Relaxed structures from a DFT study of an adlayer of atomic N on Rh(211)

They can include metastable forms and reference structures, such as a clean host or a free molecule. Learned potentials proposed many of the starting structures, and made any amorphous part.

A slab (N8Rh72), relaxed in rev-vdW-DF2 with the first 36 atoms held:
80
Lattice="10.4379 0 0 -2.0876 10.227 0 0 0 25" pbc="T T F"
Rh 9.394 0.852 6
Rh 7.307 2.557 6
Rh 5.219 4.261 6
Rh 3.131 5.966 6
Rh 1.044 7.67 6
Rh -1.044 9.375 6
Rh 3.479 0 6.778
Rh 1.392 1.704 6.778
Rh -0.696 3.409 6.778
Rh 7.654 5.114 6.778
Rh 5.567 6.818 6.778
Rh 3.479 8.523 6.778
Rh 5.915 0.852 7.556
Rh 3.827 2.557 7.556
Rh 1.74 4.261 7.556
Rh -0.348 5.966 7.556
Rh 8.002 7.67 7.556
Rh 5.915 9.375 7.556
Rh 0 0 8.334
Rh 8.35 1.704 8.334
Rh 6.263 3.409 8.334
Rh 4.175 5.114 8.334
Rh 2.088 6.818 8.334
Rh 0 8.523 8.334
Rh 2.436 0.852 9.112
Rh 0.348 2.557 9.112
Rh 8.698 4.261 9.112
Rh 6.611 5.966 9.112
Rh 4.523 7.67 9.112
Rh 2.436 9.375 9.112
Rh 6.959 0 9.89
Rh 4.871 1.704 9.89
Rh 2.783 3.409 9.89
Rh 0.696 5.114 9.89
Rh -1.392 6.818 9.89
Rh 6.959 8.523 9.89
Rh 5.213 4.251 10.637
Rh 3.127 5.959 10.634
Rh 1.023 7.679 10.619
Rh -1.058 9.364 10.622
Rh 9.387 0.85 10.665
Rh 7.301 2.552 10.662
Rh 1.372 1.68 11.428
Rh 9.738 3.401 11.416
Rh 7.66 5.083 11.442
Rh 5.551 6.802 11.431
Rh 3.471 8.515 11.419
Rh 1.385 10.217 11.416
Rh 3.823 2.531 12.142
Rh 7.985 7.624 12.149
Rh 5.932 0.836 12.163
Rh 1.704 4.24 12.183
Rh -0.325 5.966 12.154
Rh 5.884 9.366 12.182
Rh 2.065 6.886 12.967
Rh 0.025 8.575 13.037
Rh 8.349 10.158 13.013
Rh 8.306 1.66 13.061
Rh 6.238 3.464 13.066
Rh 4.157 5.11 13.1
Rh 6.654 5.96 13.717
Rh 2.415 0.84 13.81
Rh 2.374 9.4 13.799
Rh 8.768 4.298 13.918
Rh 0.375 2.515 13.967
Rh 4.45 7.514 14.076
N 3.033 6.124 14.426
Rh 4.955 1.729 14.514
Rh -1.347 6.918 14.52
Rh 7.026 8.492 14.517
N -1.445 8.937 14.506
N 9.022 2.509 14.588
Rh 2.88 3.39 14.62
N 4.864 3.703 14.554
Rh 0.937 5.247 14.615
Rh 4.851 10.114 14.598
N 1.757 1.958 15.184
N 5.153 0.038 15.326
N -0.757 5.329 15.343
N 5.4 8.456 15.439

A slab (N8Rh72), relaxed in rev-vdW-DF2 with the first 36 atoms held:
80
Lattice="10.4379 0 0 -2.0876 10.227 0 0 0 25" pbc="T T F"
Rh 9.394 0.852 6
Rh 7.307 2.557 6
Rh 5.219 4.261 6
Rh 3.131 5.966 6
Rh 1.044 7.67 6
Rh -1.044 9.375 6
Rh 3.479 0 6.778
Rh 1.392 1.704 6.778
Rh -0.696 3.409 6.778
Rh 7.654 5.114 6.778
Rh 5.567 6.818 6.778
Rh 3.479 8.523 6.778
Rh 5.915 0.852 7.556
Rh 3.827 2.557 7.556
Rh 1.74 4.261 7.556
Rh -0.348 5.966 7.556
Rh 8.002 7.67 7.556
Rh 5.915 9.375 7.556
Rh 0 0 8.334
Rh 8.35 1.704 8.334
Rh 6.263 3.409 8.334
Rh 4.175 5.114 8.334
Rh 2.088 6.818 8.334
Rh 0 8.523 8.334
Rh 2.436 0.852 9.112
Rh 0.348 2.557 9.112
Rh 8.698 4.261 9.112
Rh 6.611 5.966 9.112
Rh 4.523 7.67 9.112
Rh 2.436 9.375 9.112
Rh 6.959 0 9.89
Rh 4.871 1.704 9.89
Rh 2.783 3.409 9.89
Rh 0.696 5.114 9.89
Rh -1.392 6.818 9.89
Rh 6.959 8.523 9.89
Rh 9.389 0.853 10.643
Rh 7.305 2.564 10.647
Rh 5.222 4.26 10.618
Rh 1.051 7.657 10.632
Rh -1.052 9.367 10.612
Rh 3.129 5.955 10.66
Rh 1.367 1.695 11.444
Rh 9.741 3.41 11.41
Rh 5.54 6.8 11.429
Rh 3.466 8.524 11.388
Rh 1.402 10.212 11.42
Rh 7.655 5.092 11.46
Rh 5.912 0.852 12.151
Rh 3.791 2.513 12.15
Rh 1.721 4.27 12.175
Rh -0.343 5.984 12.203
Rh 7.982 7.651 12.155
Rh 5.893 9.366 12.189
Rh 8.308 1.659 12.98
Rh 4.216 5.076 13.039
Rh 2.055 6.774 13.048
Rh 0.012 8.521 12.982
Rh 6.252 3.434 13.052
Rh 8.346 10.185 13.052
Rh 2.366 0.751 13.841
Rh 6.596 6.003 13.815
Rh 4.521 7.651 13.771
Rh 0.34 2.535 13.902
Rh 2.435 9.375 13.903
Rh 8.66 4.3 13.96
N -0.865 9.476 14.412
Rh 4.851 1.77 14.522
N 8.948 2.507 14.53
Rh 2.858 3.391 14.502
N 4.849 3.785 14.502
Rh 6.827 8.684 14.548
Rh 6.958 0.052 14.553
N 2.833 7.596 14.579
Rh 0.675 5.155 14.662
Rh -1.412 7.123 14.687
N -1.054 5.416 15.349
N 7.126 7.017 15.297
N 5.301 0.171 15.403
N 1.236 3.465 15.371

A slab (N10Rh72), relaxed in rev-vdW-DF2 with the first 36 atoms held:
82
Lattice="10.4379 0 0 -2.0876 10.227 0 0 0 25" pbc="T T F"
Rh 9.394 0.852 6
Rh 7.307 2.557 6
Rh 5.219 4.261 6
Rh 3.131 5.966 6
Rh 1.044 7.67 6
Rh -1.044 9.375 6
Rh 3.479 0 6.778
Rh 1.392 1.704 6.778
Rh -0.696 3.409 6.778
Rh 7.654 5.114 6.778
Rh 5.567 6.818 6.778
Rh 3.479 8.523 6.778
Rh 5.915 0.852 7.556
Rh 3.827 2.557 7.556
Rh 1.74 4.261 7.556
Rh -0.348 5.966 7.556
Rh 8.002 7.67 7.556
Rh 5.915 9.375 7.556
Rh 0 0 8.334
Rh 8.35 1.704 8.334
Rh 6.263 3.409 8.334
Rh 4.175 5.114 8.334
Rh 2.088 6.818 8.334
Rh 0 8.523 8.334
Rh 2.436 0.852 9.112
Rh 0.348 2.557 9.112
Rh 8.698 4.261 9.112
Rh 6.611 5.966 9.112
Rh 4.523 7.67 9.112
Rh 2.436 9.375 9.112
Rh 6.959 0 9.89
Rh 4.871 1.704 9.89
Rh 2.783 3.409 9.89
Rh 0.696 5.114 9.89
Rh -1.392 6.818 9.89
Rh 6.959 8.523 9.89
Rh 9.407 0.85 10.648
Rh 7.305 2.555 10.629
Rh 5.214 4.273 10.648
Rh 3.144 5.963 10.648
Rh 1.043 7.669 10.629
Rh -1.049 9.387 10.648
Rh 1.397 1.71 11.411
Rh 9.732 3.389 11.433
Rh 7.637 5.099 11.433
Rh 5.572 6.824 11.411
Rh 3.469 8.503 11.433
Rh 1.374 10.213 11.433
Rh 5.887 0.818 12.15
Rh -0.376 5.932 12.149
Rh 5.925 9.389 12.15
Rh 3.839 2.569 12.15
Rh 1.749 4.275 12.15
Rh 8.014 7.683 12.15
Rh 8.326 1.669 13.045
Rh 6.233 3.378 13.045
Rh 2.063 6.783 13.045
Rh -0.029 8.492 13.045
Rh 4.169 5.106 13.06
Rh 8.344 10.22 13.06
Rh 2.533 0.911 13.848
Rh 0.386 2.664 13.848
Rh 6.708 6.024 13.848
Rh 4.562 7.777 13.848
Rh 8.632 4.18 14.199
Rh 2.37 9.294 14.196
N 7.388 2.656 14.428
N 1.126 7.771 14.428
N 0.784 0.959 14.53
N 4.959 6.073 14.53
Rh 6.137 1.124 14.768
Rh 4.098 2.912 14.802
Rh 2.035 4.597 14.802
Rh -0.125 6.238 14.768
Rh 8.273 8.026 14.802
Rh 6.21 9.711 14.802
N 4.123 0.973 14.961
N 0.129 4.234 14.961
N 8.298 6.086 14.961
N 4.305 9.347 14.961
N 3.304 4.046 15.943
N 7.479 9.159 15.943

A slab (N10Rh72), relaxed in rev-vdW-DF2 with the first 36 atoms held:
82
Lattice="10.4379 0 0 -2.0876 10.227 0 0 0 25" pbc="T T F"
Rh 9.394 0.852 6
Rh 7.307 2.557 6
Rh 5.219 4.261 6
Rh 3.131 5.966 6
Rh 1.044 7.67 6
Rh -1.044 9.375 6
Rh 3.479 0 6.778
Rh 1.392 1.704 6.778
Rh -0.696 3.409 6.778
Rh 7.654 5.114 6.778
Rh 5.567 6.818 6.778
Rh 3.479 8.523 6.778
Rh 5.915 0.852 7.556
Rh 3.827 2.557 7.556
Rh 1.74 4.261 7.556
Rh -0.348 5.966 7.556
Rh 8.002 7.67 7.556
Rh 5.915 9.375 7.556
Rh 0 0 8.334
Rh 8.35 1.704 8.334
Rh 6.263 3.409 8.334
Rh 4.175 5.114 8.334
Rh 2.088 6.818 8.334
Rh 0 8.523 8.334
Rh 2.436 0.852 9.112
Rh 0.348 2.557 9.112
Rh 8.698 4.261 9.112
Rh 6.611 5.966 9.112
Rh 4.523 7.67 9.112
Rh 2.436 9.375 9.112
Rh 6.959 0 9.89
Rh 4.871 1.704 9.89
Rh 2.783 3.409 9.89
Rh 0.696 5.114 9.89
Rh -1.392 6.818 9.89
Rh 6.959 8.523 9.89
Rh 9.375 0.87 10.616
Rh 5.237 4.241 10.627
Rh 3.133 5.977 10.603
Rh 1.038 7.668 10.638
Rh -1.051 9.374 10.598
Rh 7.294 2.553 10.673
Rh 1.384 1.709 11.401
Rh 9.741 3.396 11.405
Rh 5.585 6.829 11.396
Rh 3.47 8.514 11.446
Rh 1.366 10.219 11.45
Rh 7.653 5.076 11.466
Rh 7.992 7.648 12.142
Rh 5.882 0.82 12.192
Rh 3.809 2.532 12.185
Rh 1.73 4.247 12.186
Rh -0.355 5.923 12.165
Rh 5.897 9.368 12.2
Rh 4.205 5.202 12.865
Rh 8.313 10.211 12.899
Rh 8.29 1.639 13.019
Rh -0.074 8.478 13.034
Rh 2.065 6.797 13.085
Rh 6.204 3.508 13.154
Rh 6.717 6.051 13.816
Rh 0.376 2.547 13.896
Rh 8.728 4.21 13.889
Rh 2.289 0.774 14.012
Rh 2.328 9.303 14.026
Rh 4.536 7.551 14.065
N 3.357 5.995 14.42
N 1.127 7.858 14.444
N -1.126 9.555 14.395
Rh 4.835 1.724 14.559
N 9.043 2.417 14.569
Rh 0.849 5.059 14.617
Rh 4.873 10.165 14.601
Rh 3.175 3.809 14.726
Rh -1.215 6.798 14.746
N 5.153 3.565 14.791
Rh 7.288 8.673 14.763
N 1.959 2.37 14.957
N 5.23 0.108 15.407
N -0.809 5.053 15.406
N 7.418 6.802 15.35
N 5.483 8.548 15.352

A slab (N10Rh72), relaxed in rev-vdW-DF2 with the first 36 atoms held:
82
Lattice="10.4379 0 0 -2.0876 10.227 0 0 0 25" pbc="T T F"
Rh 9.394 0.852 6
Rh 7.307 2.557 6
Rh 5.219 4.261 6
Rh 3.131 5.966 6
Rh 1.044 7.67 6
Rh -1.044 9.375 6
Rh 3.479 0 6.778
Rh 1.392 1.704 6.778
Rh -0.696 3.409 6.778
Rh 7.654 5.114 6.778
Rh 5.567 6.818 6.778
Rh 3.479 8.523 6.778
Rh 5.915 0.852 7.556
Rh 3.827 2.557 7.556
Rh 1.74 4.261 7.556
Rh -0.348 5.966 7.556
Rh 8.002 7.67 7.556
Rh 5.915 9.375 7.556
Rh 0 0 8.334
Rh 8.35 1.704 8.334
Rh 6.263 3.409 8.334
Rh 4.175 5.114 8.334
Rh 2.088 6.818 8.334
Rh 0 8.523 8.334
Rh 2.436 0.852 9.112
Rh 0.348 2.557 9.112
Rh 8.698 4.261 9.112
Rh 6.611 5.966 9.112
Rh 4.523 7.67 9.112
Rh 2.436 9.375 9.112
Rh 6.959 0 9.89
Rh 4.871 1.704 9.89
Rh 2.783 3.409 9.89
Rh 0.696 5.114 9.89
Rh -1.392 6.818 9.89
Rh 6.959 8.523 9.89
Rh 9.386 0.857 10.608
Rh 7.306 2.562 10.625
Rh 5.205 4.257 10.631
Rh 3.126 5.97 10.627
Rh 1.053 7.673 10.628
Rh -1.04 9.348 10.635
Rh 1.388 1.683 11.422
Rh 9.723 3.39 11.44
Rh 7.644 5.1 11.425
Rh 5.543 6.811 11.412
Rh 1.405 10.217 11.407
Rh 3.453 8.516 11.469
Rh 5.901 9.366 12.143
Rh 5.919 0.835 12.176
Rh 3.867 2.526 12.18
Rh 1.73 4.186 12.235
Rh -0.399 5.902 12.218
Rh 7.962 7.668 12.156
Rh 10.419 0.019 12.915
Rh 6.273 3.394 12.992
Rh 4.324 5.13 13.021
Rh -0.044 8.563 13.048
Rh 8.331 1.685 13.058
Rh 2.165 6.896 13.137
Rh 2.451 0.938 13.762
N 2.559 5.038 13.834
Rh 6.643 5.976 13.815
Rh 4.616 7.725 13.813
N 0.293 6.763 13.866
Rh 0.282 2.373 14.136
Rh 2.566 9.564 14.056
N 9.482 0.764 14.422
N 7.154 2.545 14.507
N 0.719 9.54 14.531
Rh 7.158 8.583 14.553
Rh 3.037 3.327 14.703
Rh 0.723 4.995 14.744
Rh 8.967 6.768 14.666
Rh 8.428 4.02 14.769
Rh 7.29 0.142 14.936
Rh 5.279 1.925 15.072
N 5.455 8.474 15.298
N 7.598 5.616 15.386
N -0.306 3.578 15.452
N 5.485 0.064 15.562
N 4.092 2.884 16.064

A slab (N12Rh72), relaxed in rev-vdW-DF2 with the first 36 atoms held:
84
Lattice="10.4379 0 0 -2.0876 10.227 0 0 0 25" pbc="T T F"
Rh 9.394 0.852 6
Rh 7.307 2.557 6
Rh 5.219 4.261 6
Rh 3.131 5.966 6
Rh 1.044 7.67 6
Rh -1.044 9.375 6
Rh 3.479 0 6.778
Rh 1.392 1.704 6.778
Rh -0.696 3.409 6.778
Rh 7.654 5.114 6.778
Rh 5.567 6.818 6.778
Rh 3.479 8.523 6.778
Rh 5.915 0.852 7.556
Rh 3.827 2.557 7.556
Rh 1.74 4.261 7.556
Rh -0.348 5.966 7.556
Rh 8.002 7.67 7.556
Rh 5.915 9.375 7.556
Rh 0 0 8.334
Rh 8.35 1.704 8.334
Rh 6.263 3.409 8.334
Rh 4.175 5.114 8.334
Rh 2.088 6.818 8.334
Rh 0 8.523 8.334
Rh 2.436 0.852 9.112
Rh 0.348 2.557 9.112
Rh 8.698 4.261 9.112
Rh 6.611 5.966 9.112
Rh 4.523 7.67 9.112
Rh 2.436 9.375 9.112
Rh 6.959 0 9.89
Rh 4.871 1.704 9.89
Rh 2.783 3.409 9.89
Rh 0.696 5.114 9.89
Rh -1.392 6.818 9.89
Rh 6.959 8.523 9.89
Rh 9.387 0.855 10.608
Rh 7.308 2.563 10.62
Rh 5.209 4.267 10.64
Rh 3.127 5.973 10.628
Rh 1.052 7.669 10.625
Rh -1.034 9.354 10.621
Rh 1.393 1.682 11.412
Rh 9.716 3.396 11.427
Rh 7.633 5.112 11.438
Rh 5.552 6.821 11.403
Rh 1.41 10.214 11.401
Rh 3.463 8.511 11.481
Rh 5.921 0.841 12.177
Rh 3.867 2.526 12.187
Rh 1.695 4.188 12.212
Rh -0.426 5.917 12.249
Rh 7.956 7.685 12.181
Rh 5.892 9.353 12.159
Rh 8.332 10.225 12.892
Rh 8.345 1.682 13.045
Rh 6.294 3.391 12.969
Rh 4.251 5.133 13.007
Rh -0.033 8.58 13.009
Rh 2.166 6.947 13.185
Rh 2.457 0.945 13.755
N 2.413 5.063 13.801
Rh 6.684 5.988 13.897
N 0.254 6.822 13.851
Rh 0.325 2.419 14.105
Rh 4.748 7.949 14.088
Rh 2.575 9.619 14.077
N 9.573 0.824 14.409
N 7.173 2.565 14.508
N 4.905 6.129 14.49
N 0.723 9.546 14.513
Rh 8.53 4.024 14.643
Rh 2.903 3.374 14.699
Rh 0.646 5.071 14.773
Rh 8.991 6.958 14.932
Rh 5.161 2.078 15.05
Rh 7.301 9.075 15.035
Rh 7.214 0.419 15.063
N 7.739 5.552 15.401
N -0.269 3.565 15.482
N 5.38 0.237 15.581
N 5.466 8.83 15.584
N 8.635 8.382 16.009
N 3.994 3.018 16.065

A slab (N12Rh72), relaxed in rev-vdW-DF2 with the first 36 atoms held:
84
Lattice="10.4379 0 0 -2.0876 10.227 0 0 0 25" pbc="T T F"
Rh 9.394 0.852 6
Rh 7.307 2.557 6
Rh 5.219 4.261 6
Rh 3.131 5.966 6
Rh 1.044 7.67 6
Rh -1.044 9.375 6
Rh 3.479 0 6.778
Rh 1.392 1.704 6.778
Rh -0.696 3.409 6.778
Rh 7.654 5.114 6.778
Rh 5.567 6.818 6.778
Rh 3.479 8.523 6.778
Rh 5.915 0.852 7.556
Rh 3.827 2.557 7.556
Rh 1.74 4.261 7.556
Rh -0.348 5.966 7.556
Rh 8.002 7.67 7.556
Rh 5.915 9.375 7.556
Rh 0 0 8.334
Rh 8.35 1.704 8.334
Rh 6.263 3.409 8.334
Rh 4.175 5.114 8.334
Rh 2.088 6.818 8.334
Rh 0 8.523 8.334
Rh 2.436 0.852 9.112
Rh 0.348 2.557 9.112
Rh 8.698 4.261 9.112
Rh 6.611 5.966 9.112
Rh 4.523 7.67 9.112
Rh 2.436 9.375 9.112
Rh 6.959 0 9.89
Rh 4.871 1.704 9.89
Rh 2.783 3.409 9.89
Rh 0.696 5.114 9.89
Rh -1.392 6.818 9.89
Rh 6.959 8.523 9.89
Rh 9.396 0.85 10.608
Rh 7.308 2.557 10.604
Rh 5.194 4.268 10.628
Rh 3.131 5.97 10.63
Rh 1.05 7.668 10.62
Rh -1.039 9.362 10.626
Rh 1.4 1.692 11.441
Rh 9.725 3.384 11.43
Rh 7.628 5.11 11.422
Rh 5.554 6.829 11.402
Rh 1.391 10.216 11.407
Rh 3.489 8.527 11.457
Rh 5.904 0.832 12.167
Rh 3.843 2.544 12.16
Rh 1.7 4.207 12.249
Rh 7.961 7.705 12.18
Rh 5.902 9.356 12.162
Rh -0.42 5.89 12.289
Rh 0.02 0.025 12.946
Rh 6.231 3.376 12.931
Rh 8.344 1.676 13
Rh -0.038 8.554 12.981
Rh 4.254 5.123 13.073
Rh 2.157 6.939 13.079
N 2.441 5.158 13.778
Rh 6.731 6.06 13.772
N 0.314 6.786 13.849
Rh 2.502 0.982 13.925
Rh 2.577 9.478 14.013
Rh 8.423 4.127 14.128
Rh 4.785 7.934 14.128
Rh 0.26 2.424 14.214
N 9.523 0.856 14.439
N 7.2 2.592 14.405
N 5.062 6.105 14.532
N 0.744 9.442 14.476
Rh 4.962 1.914 14.753
Rh 8.957 7.059 14.908
Rh 7.24 0.451 15.019
Rh 2.638 3.641 14.98
Rh 0.288 5.042 15.03
Rh 7.285 9.117 15.087
N 3.214 1.923 15.441
N 5.423 0.19 15.461
N 8.895 5.22 15.569
N 5.451 8.855 15.608
N 0.85 3.36 15.721
N 8.57 8.365 16.087

A slab (N12Rh72), relaxed in rev-vdW-DF2 with the first 36 atoms held:
84
Lattice="10.4379 0 0 -2.0876 10.227 0 0 0 25" pbc="T T F"
Rh 9.394 0.852 6
Rh 7.307 2.557 6
Rh 5.219 4.261 6
Rh 3.131 5.966 6
Rh 1.044 7.67 6
Rh -1.044 9.375 6
Rh 3.479 0 6.778
Rh 1.392 1.704 6.778
Rh -0.696 3.409 6.778
Rh 7.654 5.114 6.778
Rh 5.567 6.818 6.778
Rh 3.479 8.523 6.778
Rh 5.915 0.852 7.556
Rh 3.827 2.557 7.556
Rh 1.74 4.261 7.556
Rh -0.348 5.966 7.556
Rh 8.002 7.67 7.556
Rh 5.915 9.375 7.556
Rh 0 0 8.334
Rh 8.35 1.704 8.334
Rh 6.263 3.409 8.334
Rh 4.175 5.114 8.334
Rh 2.088 6.818 8.334
Rh 0 8.523 8.334
Rh 2.436 0.852 9.112
Rh 0.348 2.557 9.112
Rh 8.698 4.261 9.112
Rh 6.611 5.966 9.112
Rh 4.523 7.67 9.112
Rh 2.436 9.375 9.112
Rh 6.959 0 9.89
Rh 4.871 1.704 9.89
Rh 2.783 3.409 9.89
Rh 0.696 5.114 9.89
Rh -1.392 6.818 9.89
Rh 6.959 8.523 9.89
Rh 9.392 0.854 10.63
Rh 7.303 2.561 10.596
Rh 5.215 4.269 10.631
Rh 3.135 5.976 10.62
Rh 1.052 7.664 10.621
Rh -1.044 9.364 10.649
Rh 1.395 1.7 11.397
Rh 9.725 3.386 11.425
Rh 7.631 5.105 11.438
Rh 5.552 6.825 11.411
Rh 1.401 10.211 11.399
Rh 3.467 8.507 11.472
Rh 5.91 0.835 12.181
Rh 3.844 2.502 12.197
Rh 1.718 4.208 12.19
Rh 7.95 7.676 12.194
Rh 5.911 9.387 12.197
Rh -0.425 5.898 12.252
Rh 8.333 1.73 12.944
Rh 6.293 3.391 12.962
Rh 4.251 5.097 12.987
Rh -0.008 8.53 13.007
Rh 8.288 10.21 12.955
Rh 2.175 6.904 13.159
Rh 2.439 0.855 13.814
N 2.424 5.029 13.815
Rh 6.693 5.933 13.923
N 0.279 6.769 13.855
Rh 0.319 2.551 13.964
Rh 4.683 7.814 14.01
Rh 2.583 9.552 14.055
N 7.231 2.473 14.443
N 0.616 0.791 14.517
N 4.914 6.02 14.517
N 0.784 9.383 14.538
Rh 2.98 3.348 14.707
Rh 8.535 3.949 14.675
Rh 7.242 0.298 14.835
Rh 0.694 5.053 14.837
Rh 7.197 8.739 14.831
Rh -1.385 6.834 14.944
Rh 5.208 2.019 15.01
N 7.747 5.481 15.427
N 5.432 0.199 15.523
N -0.25 3.547 15.493
N 5.421 8.766 15.484
N 8.546 8.297 15.912
N 4.086 3.013 16.049

A slab (N12Rh72), relaxed in rev-vdW-DF2 with the first 36 atoms held:
84
Lattice="10.4379 0 0 -2.0876 10.227 0 0 0 25" pbc="T T F"
Rh 9.394 0.852 6
Rh 7.307 2.557 6
Rh 5.219 4.261 6
Rh 3.131 5.966 6
Rh 1.044 7.67 6
Rh -1.044 9.375 6
Rh 3.479 0 6.778
Rh 1.392 1.704 6.778
Rh -0.696 3.409 6.778
Rh 7.654 5.114 6.778
Rh 5.567 6.818 6.778
Rh 3.479 8.523 6.778
Rh 5.915 0.852 7.556
Rh 3.827 2.557 7.556
Rh 1.74 4.261 7.556
Rh -0.348 5.966 7.556
Rh 8.002 7.67 7.556
Rh 5.915 9.375 7.556
Rh 0 0 8.334
Rh 8.35 1.704 8.334
Rh 6.263 3.409 8.334
Rh 4.175 5.114 8.334
Rh 2.088 6.818 8.334
Rh 0 8.523 8.334
Rh 2.436 0.852 9.112
Rh 0.348 2.557 9.112
Rh 8.698 4.261 9.112
Rh 6.611 5.966 9.112
Rh 4.523 7.67 9.112
Rh 2.436 9.375 9.112
Rh 6.959 0 9.89
Rh 4.871 1.704 9.89
Rh 2.783 3.409 9.89
Rh 0.696 5.114 9.89
Rh -1.392 6.818 9.89
Rh 6.959 8.523 9.89
Rh 9.385 0.852 10.617
Rh 7.308 2.548 10.617
Rh 5.193 4.265 10.639
Rh 3.13 5.973 10.639
Rh 1.052 7.671 10.639
Rh -1.035 9.35 10.639
Rh 1.377 1.67 11.399
Rh 9.729 3.393 11.426
Rh 7.624 5.092 11.399
Rh 5.553 6.829 11.397
Rh 3.478 8.521 11.407
Rh 1.405 10.215 11.397
Rh 5.897 0.816 12.192
Rh 3.861 2.526 12.181
Rh 1.712 4.187 12.224
Rh -0.415 5.923 12.224
Rh 7.965 7.697 12.181
Rh 5.883 9.35 12.192
Rh 10.409 0.006 12.928
Rh 6.275 3.381 12.928
Rh 8.311 1.657 13.072
Rh 4.307 5.163 13.062
Rh 0.022 8.662 13.062
Rh 2.234 6.997 13.203
Rh 2.433 1.043 13.747
Rh 6.798 6.001 13.747
N 2.478 5.045 13.801
N 0.273 6.846 13.801
Rh 0.282 2.438 14.202
Rh 8.595 4.173 14.202
Rh 4.927 7.981 14.325
Rh 2.659 9.832 14.325
N 9.566 0.836 14.459
N 7.256 2.722 14.459
N 5.172 6.066 14.557
N 3.034 7.976 14.618
N 0.734 9.689 14.557
Rh 2.967 3.389 14.732
Rh 0.704 5.123 14.746
Rh 8.991 6.994 14.732
Rh 7.335 0.461 15.236
Rh 5.336 2.326 15.208
Rh 7.475 9.102 15.208
N -0.414 3.754 15.377
N 5.512 0.506 15.788
N 5.656 8.91 15.788
N 4.054 3.204 16.134
N 8.592 8.022 16.135

A slab (N14Rh72), relaxed in rev-vdW-DF2 with the first 36 atoms held:
86
Lattice="10.4379 0 0 -2.0876 10.227 0 0 0 25" pbc="T T F"
Rh 9.394 0.852 6
Rh 7.307 2.557 6
Rh 5.219 4.261 6
Rh 3.131 5.966 6
Rh 1.044 7.67 6
Rh -1.044 9.375 6
Rh 3.479 0 6.778
Rh 1.392 1.704 6.778
Rh -0.696 3.409 6.778
Rh 7.654 5.114 6.778
Rh 5.567 6.818 6.778
Rh 3.479 8.523 6.778
Rh 5.915 0.852 7.556
Rh 3.827 2.557 7.556
Rh 1.74 4.261 7.556
Rh -0.348 5.966 7.556
Rh 8.002 7.67 7.556
Rh 5.915 9.375 7.556
Rh 0 0 8.334
Rh 8.35 1.704 8.334
Rh 6.263 3.409 8.334
Rh 4.175 5.114 8.334
Rh 2.088 6.818 8.334
Rh 0 8.523 8.334
Rh 2.436 0.852 9.112
Rh 0.348 2.557 9.112
Rh 8.698 4.261 9.112
Rh 6.611 5.966 9.112
Rh 4.523 7.67 9.112
Rh 2.436 9.375 9.112
Rh 6.959 0 9.89
Rh 4.871 1.704 9.89
Rh 2.783 3.409 9.89
Rh 0.696 5.114 9.89
Rh -1.392 6.818 9.89
Rh 6.959 8.523 9.89
Rh 9.391 0.858 10.612
Rh 7.313 2.554 10.612
Rh 5.198 4.276 10.64
Rh 3.127 5.974 10.632
Rh 1.053 7.667 10.632
Rh -1.025 9.357 10.64
Rh 1.396 1.677 11.415
Rh 9.727 3.391 11.449
Rh 7.627 5.112 11.415
Rh 5.558 6.834 11.395
Rh 3.476 8.518 11.423
Rh 1.409 10.221 11.395
Rh 5.893 0.817 12.193
Rh 3.865 2.533 12.175
Rh 1.716 4.184 12.227
Rh -0.419 5.927 12.227
Rh 7.971 7.702 12.175
Rh 5.885 9.346 12.193
Rh 10.425 0.011 12.924
Rh 6.276 3.398 12.924
Rh 8.317 1.663 13.018
Rh 4.287 5.153 13.029
Rh 0.016 8.64 13.028
Rh 2.209 6.966 13.209
N 2.483 5.032 13.805
N 0.259 6.848 13.805
Rh 2.48 1.006 13.875
Rh 6.753 6.04 13.875
Rh 0.257 2.454 14.278
Rh 8.616 4.152 14.279
Rh 4.878 7.99 14.285
Rh 2.678 9.786 14.285
N 9.525 0.845 14.43
N 7.273 2.684 14.43
N 5.02 6.09 14.532
N 0.787 9.545 14.532
Rh 0.68 5.094 14.72
N 2.993 7.927 14.661
Rh 2.978 3.457 14.937
Rh -1.384 7.018 14.937
Rh 7.344 0.472 15.184
Rh 5.376 2.305 15.167
Rh 7.446 9.137 15.167
N 1.803 2 15.337
N 7.862 5.576 15.337
N -0.408 3.761 15.53
N 5.513 0.478 15.756
N 5.628 8.906 15.756
N 4.381 3.452 16.101
N -1.669 8.392 16.101
